Relaxed surfaces of Na4Ni7O16 (P-1)

Miller indices refer to the conventional cell with roughly a = 7.3 Å, b = 7.3 Å, c = 6.9 Å, alpha = 88.3°, beta = 52.9°, gamma = 81.8°. A slab's termination, or an adsorbate's site, needn't be the most stable one. Unless it was free, the lattice is the bulk crystal's, which may come from another functional.

A (1-12) slab (16 Na, 28 Ni and 64 O atoms), relaxed in r2SCAN+U with the first 44 atoms held:
108
Lattice="9.0516 0 0 -3.5371 10.5277 0 0 0 26.4131" pbc="T T F"
O 0.752 1.84 10.977
O -0.136 4.46 10.976
O -1.104 6.907 10.96
O -2.048 9.823 10.953
Na 8.461 0.001 11.697
O 4.281 4.485 11.925
Na 6.426 5.192 11.879
O 2.652 9.797 12.036
O 5.275 1.94 12.051
O 3.538 7.114 12.053
Ni 4.554 0.173 12.25
Ni 1.89 8.092 12.247
Ni 3.667 2.825 12.294
Ni 2.793 5.433 12.297
O 2.946 1.057 12.493
O 2.032 3.729 12.507
O 1.145 6.412 12.491
O 0.403 9.041 12.619
Na -1.742 8.333 12.665
Na -0.24 2.997 12.847
O 7.469 1.158 13.567
O 6.732 3.703 13.591
O 5.788 6.619 13.583
O 4.82 9.065 13.568
Ni 5.841 2.121 13.813
Ni 4.119 7.321 13.809
Ni 3.212 9.985 13.811
O 4.172 2.823 14.039
O 3.228 5.739 14.031
O 5.14 0.377 14.054
O 2.491 8.284 14.056
Na 1.149 6.445 14.776
O 0.506 0.401 15.004
Na 2.65 1.109 14.958
O -0.237 3.031 15.131
O -1.123 5.713 15.115
O -2.038 8.385 15.129
Ni 7.167 4.009 15.325
Ni 6.294 6.617 15.328
Ni 8.07 1.35 15.375
Ni 5.406 9.269 15.373
O 6.422 2.328 15.569
O 4.686 7.502 15.571
O 3.771 10.173 15.586
O 8.598 1.326 7.51
O 7.645 4.153 7.521
O 6.783 6.659 7.464
O 5.886 9.331 7.456
O 5.044 3.541 7.753
Ni 6.034 4.911 7.806
Ni 5.218 7.629 7.762
Ni 4.229 10.281 7.817
O 6.156 0.257 7.868
O 4.498 5.981 7.919
O 3.659 8.51 7.943
Na 2.917 4.244 8.099
Na 1.15 9.221 8.743
O -1.003 8.559 8.819
O 1.781 0.684 8.968
O 0.866 3.346 8.956
O -0.022 5.996 8.98
Ni 0.125 1.64 9.183
Ni -0.768 4.238 9.198
Ni -1.615 6.909 9.206
Ni -2.475 9.524 9.197
Na 5.436 1.923 9.353
O 6.7 5.166 9.481
O 5.817 7.823 9.452
O 4.944 10.475 9.464
O 7.671 2.574 9.609
Na 3.522 7.031 9.761
O 4.045 0.171 10.506
O 3.08 2.622 10.489
O 2.187 5.239 10.486
O 1.45 7.782 10.518
Ni 2.37 0.879 10.722
Ni 1.474 3.54 10.718
Ni 0.555 6.194 10.731
Na 3.498 4.211 15.683
O 5.669 4.956 15.699
Na 1.288 9.409 15.736
O 1.066 4.983 16.583
O 0.162 7.604 16.567
O 1.988 2.483 16.678
O -0.635 10.171 16.694
Ni 0.344 3.284 16.909
Ni -0.54 5.905 16.898
Ni -1.44 8.525 16.92
O 8.407 1.738 17.131
O -1.269 4.23 17.141
O -2.142 6.797 17.143
O 5.892 9.162 17.138
Na 1.011 0.57 17.513
Na 6.314 1.114 17.659
Na 3.832 8.37 17.678
O 4.254 1.674 18.01
Na 5.604 4.921 18.021
O 3.347 4.334 18.124
O 1.631 9.517 18.091
Ni 2.723 2.618 18.322
Ni 0.065 10.509 18.327
Ni 1.763 5.231 18.353
Ni 0.882 7.833 18.377
O 2.411 6.892 18.478
O 1.065 3.498 18.634
O 0.124 6.129 18.628
O -0.718 8.797 18.646
O 2.321 1.012 19.074

A (1-11) slab (12 Na, 21 Ni and 48 O atoms), relaxed in r2SCAN+U with the first 33 atoms held:
81
Lattice="6.3564 0 0 1.6937 10.0798 0 0 0 28.5484" pbc="T T F"
Na 2.097 0.985 11.988
Na 6.415 6.179 11.982
O 4.547 0.862 12.272
O 7.557 8.174 12.284
O 3.543 3.292 12.359
O 2.386 5.806 12.364
Ni 5.196 2.481 12.806
Ni 4.025 5.04 12.811
Ni 2.854 7.599 12.816
O 0.493 1.906 13.338
O 5.664 4.274 13.258
O 4.507 6.788 13.263
O 3.503 9.218 13.35
Na 1.635 3.901 13.64
Na 5.953 9.095 13.634
O 4.824 2.296 14.621
O 3.619 4.852 14.627
O 2.453 7.423 14.623
O 7.704 9.918 14.8
Ni 6.464 1.561 15.077
Ni 5.268 4.102 15.124
Ni 4.112 6.598 15.12
Ni 2.958 9.145 15.08
O 5.722 5.825 15.401
O 1.757 0.811 15.573
O 6.909 3.367 15.58
O 4.617 8.319 15.577
Na 3.741 1.762 16.56
Na 7.473 6.648 16.567
O 6.068 1.389 16.943
O 4.883 3.757 16.862
O 3.567 6.525 16.851
O 2.562 8.955 16.938
O 2.519 2.516 7.393
O 7.143 5.41 7.602
Na 4.849 5.529 7.605
O 3.468 0.172 7.777
O 6.144 7.761 7.864
Ni 3.817 1.922 8.26
Ni 1.338 6.854 8.308
Ni 6.647 9.453 8.319
O 5.5 1.119 8.705
Na 0.726 3.271 8.676
O 3.067 6.306 8.724
O 1.913 8.64 8.69
O 4.515 3.561 8.765
Na 4.131 8.516 8.891
O 3.479 1.753 10.052
O 7.478 6.73 10.097
O 6.298 9.288 10.086
O 2.33 4.237 10.181
Ni 5.129 0.944 10.543
Ni 3.958 3.486 10.493
Ni 2.769 5.97 10.486
Ni 1.591 8.525 10.547
O 0.372 0.157 10.825
O 5.616 2.669 11.009
O 4.42 5.231 10.988
O 3.229 7.776 10.992
Ni 1.342 0.625 17.386
Ni 6.528 3.176 17.39
Ni 4.197 8.146 17.395
O 1.844 2.383 17.817
O 4.679 9.944 17.844
O 7.153 4.807 17.89
O 5.847 7.587 17.907
Na 3.305 4.581 18.17
Na 7.068 9.554 18.45
O 0.945 0.48 19.2
O 6.154 3.003 19.198
O 3.805 7.976 19.238
Ni 1.47 2.239 19.648
Ni 6.632 4.769 19.598
O 4.955 5.519 19.557
Ni 5.501 7.252 19.626
Ni 4.287 9.778 19.682
O 7.078 6.469 20.049
O 1.846 3.972 20.118
O 5.797 8.957 20.219
O 2.901 1.364 20.274
Na 2.858 6.1 20.547

A (2-12) slab (16 Na, 28 Ni and 64 O atoms), relaxed in r2SCAN+U:
108
Lattice="6.3564 0 0 0.7132 16.3951 0 0 0 26.0272" pbc="T T F"
O 1.179 7.661 7.482
O 5.529 1.93 7.796
Na 6.443 5.761 7.876
O 5.51 14.839 7.914
Ni 5.288 0.2 8.004
O 3.392 8.947 8.13
O 1.234 15.92 8.142
Ni 2.676 7.26 8.202
O 2.288 5.422 8.264
Na 5.844 8.994 8.38
O 6.675 12.445 8.447
Ni 0.734 14.216 8.473
O 4.404 6.579 8.727
O 3.397 3.063 8.949
Ni 3.832 4.807 8.929
O 2.391 13.598 9.103
Na 2.061 0.851 9.176
O 1.347 10.091 9.238
Ni 1.78 11.808 9.226
Na 4.674 13.131 9.289
O 4.409 0.667 9.432
O 5.539 4.198 9.434
Ni 5.045 2.387 9.495
Ni 2.942 9.411 9.823
O 3.472 11.197 9.795
Na 1.496 3.931 9.909
O 2.436 7.635 9.955
O 0.362 1.945 10.162
O 6.669 14.422 10.192
O 4.605 8.758 10.509
Ni 4.108 6.978 10.583
O 3.559 5.191 10.676
Ni 1.943 14.012 10.888
O 5.712 6.291 11.043
O 1.484 12.18 10.971
O 2.542 15.728 10.957
O 4.734 2.714 11.338
Ni 5.213 4.567 11.296
Na 4.973 15.611 11.3
Ni 3.135 11.57 11.604
O 3.595 13.39 11.553
O 2.589 9.792 11.67
Ni 6.386 2.115 11.934
O 0.489 3.978 11.919
Na 1.097 7.397 11.957
O 5.977 0.368 12.134
O 4.729 10.94 12.249
O 3.575 7.415 12.266
Ni 4.24 9.116 12.309
O 1.694 1.54 12.634
Na 0.626 10.76 12.608
Ni 1.95 16.127 12.636
O 1.493 14.332 12.661
O 5.892 8.696 12.956
O 4.86 4.737 13.071
Na 3.769 2.672 13.419
O 2.701 11.893 13.393
Ni 3.158 13.701 13.392
O 3.616 15.496 13.367
Ni 6.512 4.316 13.719
O 6.023 2.492 13.779
O 0.821 6.017 13.761
O 4.775 13.065 13.893
Na 3.298 6.035 14.07
O 3.906 9.455 14.108
Ni 4.366 11.318 14.093
Ni 1.26 1.863 14.423
O 1.806 3.641 14.357
O 0.801 0.042 14.474
Ni 5.538 8.865 14.731
O 6.018 10.719 14.689
Na 6.492 14.217 14.727
O 5.039 7.142 14.984
O 2.911 1.252 15.056
O 2.566 14.099 15.07
Ni 3.166 15.815 15.139
Ni 0.288 6.455 15.444
O 0.836 8.242 15.351
O 6.147 4.674 15.518
O 4.796 15.405 15.835
O 4.033 11.488 15.865
O 1.959 5.797 16.072
Na 2.899 9.502 16.118
O 0.924 2.236 16.232
Ni 1.454 4.022 16.204
Ni 5.707 11.046 16.532
O 5.213 9.235 16.594
O 6.343 12.766 16.595
Na 6.078 0.301 16.739
Ni 2.615 1.625 16.801
O 3.048 3.342 16.789
Na 2.335 12.582 16.851
O 2.717 16.23 16.924
Ni 0.563 8.626 17.099
O 0.999 10.369 17.078
O 6.348 6.854 17.301
O 4.077 0.988 17.58
Na 4.908 4.439 17.647
Ni 4.374 15.612 17.554
Ni 1.719 6.172 17.825
O 2.108 8.01 17.763
O 1.003 4.486 17.897
O 3.875 13.908 17.885
Ni 5.464 13.233 18.023
O 5.955 14.988 18.113
Na 4.309 7.671 18.151
O 5.223 11.503 18.232
O 3.216 5.772 18.545

A (210) slab (16 Na, 28 Ni and 64 O atoms), relaxed in r2SCAN+U with the first 41 atoms held:
108
Lattice="6.9007 0 0 2.8775 14.9388 0 0 0 26.0956" pbc="T T F"
O 3.202 12.477 10.956
Ni 8.637 13.622 11.019
O 6.693 0.249 11.082
O 7.17 14.761 11.111
Ni 5.286 1.365 11.356
O 3.78 2.533 11.431
O 6.268 2.947 11.618
Na 7.582 7.691 11.65
Ni 4.786 4.084 11.709
Na 1.989 0.476 11.767
O 3.303 5.22 11.799
O 5.791 5.634 11.986
Ni 4.285 6.802 12.061
O 2.878 7.918 12.336
O 5.279 8.345 12.306
Ni 3.812 9.484 12.398
O 2.345 10.629 12.461
O 4.841 11.06 12.708
Ni 3.34 12.246 12.791
O 8.717 13.23 12.804
Na 7.198 11.489 12.995
O 4.434 13.644 13.101
O 5.344 1.295 13.162
Na 2.58 3.45 13.268
O 1.061 1.709 13.459
Ni 6.438 2.693 13.472
O 4.937 3.879 13.554
O 7.433 4.31 13.802
Ni 5.966 5.454 13.864
O 6.9 7.021 13.927
O 4.499 6.594 13.957
Ni 5.493 8.136 14.201
O 3.987 9.305 14.277
O 6.475 9.718 14.463
Na 7.789 14.462 14.496
Na 2.196 7.248 14.613
Ni 4.993 10.855 14.554
O 3.51 11.992 14.645
O 5.999 12.405 14.831
Ni 4.492 13.574 14.907
O 2.608 0.177 15.151
O 0.668 2.864 7.529
Na 5.481 3.997 7.482
O 6.334 14.238 7.637
O 3.339 3.006 7.784
Ni 1.829 4.064 7.91
O 7.386 5.337 7.918
O 2.929 5.674 8.114
O 2.386 8.378 8.227
Ni 1.446 6.83 8.295
O 6.953 7.999 8.418
O 6.592 10.743 8.468
Ni 7.944 9.484 8.597
Na 0.416 0.905 8.717
O 6.032 13.391 8.68
Na 4.621 8.524 8.815
O 8.995 11.077 8.782
Ni 7.542 12.211 8.814
O 8.454 13.835 9.14
Ni 6.917 14.919 9.28
O 5.015 1.554 9.436
O 2.607 1.093 9.519
Ni 3.538 2.68 9.559
O 2.105 3.867 9.689
O 4.606 4.252 9.844
Ni 3.138 5.458 9.94
O 1.63 6.448 10.024
Na 6.908 4.811 10.111
O 4.236 6.855 10.256
Na 5.254 11.469 10.287
O 7.959 9.51 10.375
O 3.706 9.84 10.606
Ni 2.207 10.867 10.624
O 7.604 12.068 10.693
Ni 1.143 1.315 15.248
O 3.077 14.701 15.182
O 6.572 2.447 15.322
O 2.163 2.878 15.528
Ni 7.577 4.066 15.639
O 6.067 5.072 15.657
Na 4.532 3.366 15.919
O 1.805 5.439 15.878
O 5.554 8.062 16.01
Na 2.784 10.24 16.107
O 8.178 8.511 16.247
Ni 6.641 9.466 16.312
O 5.159 10.661 16.41
O 7.643 11.094 16.574
Ni 6.195 12.247 16.725
O 4.729 13.372 16.803
O 7.139 13.83 16.877
Ni 2.846 0.011 16.99
O 1.342 1.13 17.15
Na 6.027 0.332 17.288
O 3.764 1.527 17.385
Ni 2.356 2.702 17.378
Na 5.183 6.298 17.375
O 0.88 3.848 17.488
Ni 1.914 5.418 17.649
O 3.293 4.214 17.714
O 2.86 6.958 17.851
O 7.442 6.519 18.048
Ni 8.333 8.058 17.971
O 6.75 9.121 18.155
O 2.297 9.674 18.417
Ni 7.716 10.715 18.406
O 6.326 11.816 18.521
Na 4.591 10.096 18.623

A (1-11) slab (12 Na, 21 Ni and 48 O atoms), relaxed in r2SCAN+U with the first 27 atoms held:
81
Lattice="6.3564 0 0 1.6937 10.0798 0 0 0 27.5746" pbc="T T F"
O 4.824 2.296 11.988
O 3.619 4.852 11.995
O 2.453 7.423 11.991
O 7.704 9.918 12.167
Ni 6.464 1.561 12.444
Ni 2.958 9.145 12.448
Ni 5.268 4.102 12.491
Ni 4.112 6.598 12.488
O 5.722 5.825 12.768
O 1.757 0.811 12.941
O 6.909 3.367 12.947
O 4.617 8.319 12.945
Na 3.741 1.762 13.928
Na 7.473 6.648 13.934
O 4.883 3.757 14.23
O 3.567 6.525 14.218
O 6.068 1.389 14.31
O 2.562 8.955 14.305
Ni 1.351 0.623 14.757
Ni 6.536 3.182 14.762
Ni 4.216 8.144 14.752
O 1.833 2.371 15.209
O 4.684 9.937 15.204
O 0.829 4.801 15.296
O 5.869 7.569 15.284
Na 3.279 4.678 15.58
Na 7.011 9.564 15.586
O 1.255 6.791 7.378
O 3.467 1.755 7.49
O 2.358 4.268 7.455
O 6.315 9.229 7.592
Ni 1.582 8.524 7.943
Ni 5.015 0.874 7.993
Ni 3.863 3.418 7.964
Ni 2.705 5.958 7.953
O 0.3 0.165 8.097
Na 5.576 7.158 8.338
O 5.528 2.643 8.367
O 4.392 5.202 8.355
O 3.271 7.733 8.356
Na 2.046 0.953 9.221
O 7.568 8.142 9.644
O 4.52 0.856 9.706
O 3.522 3.306 9.738
O 2.412 5.799 9.73
Ni 5.186 2.477 10.184
Ni 4.058 5.052 10.18
Ni 2.859 7.592 10.176
O 5.654 4.255 10.638
O 4.517 6.798 10.627
O 0.48 1.903 10.696
O 3.491 9.212 10.706
Na 1.53 4.004 10.92
Na 5.962 9.029 11.019
O 0.974 0.441 16.597
O 6.135 2.999 16.58
O 3.854 7.977 16.578
O 5.002 5.501 16.78
Ni 6.621 4.729 17.025
Ni 5.486 7.22 17.022
Ni 1.451 2.191 17.072
Ni 4.328 9.788 17.08
O 3.086 1.438 17.335
O 7.15 6.478 17.433
O 1.93 3.935 17.469
O 5.973 9.009 17.469
Na 2.879 7.498 18.536
O 0.96 2.148 18.827
Na 4.696 2.146 18.791
O 6.301 4.591 18.903
O 5.184 7.093 18.917
O 4.062 9.493 18.86
Ni 6.883 6.355 19.224
Ni 1.659 3.805 19.263
Ni 5.785 8.905 19.27
O 2.067 5.579 19.689
O 7.349 8.027 19.696
Na 4.257 5.116 19.791
Na 0.627 0.225 20.01
O 4.669 0.231 20.021
O 3.072 3.24 20.016
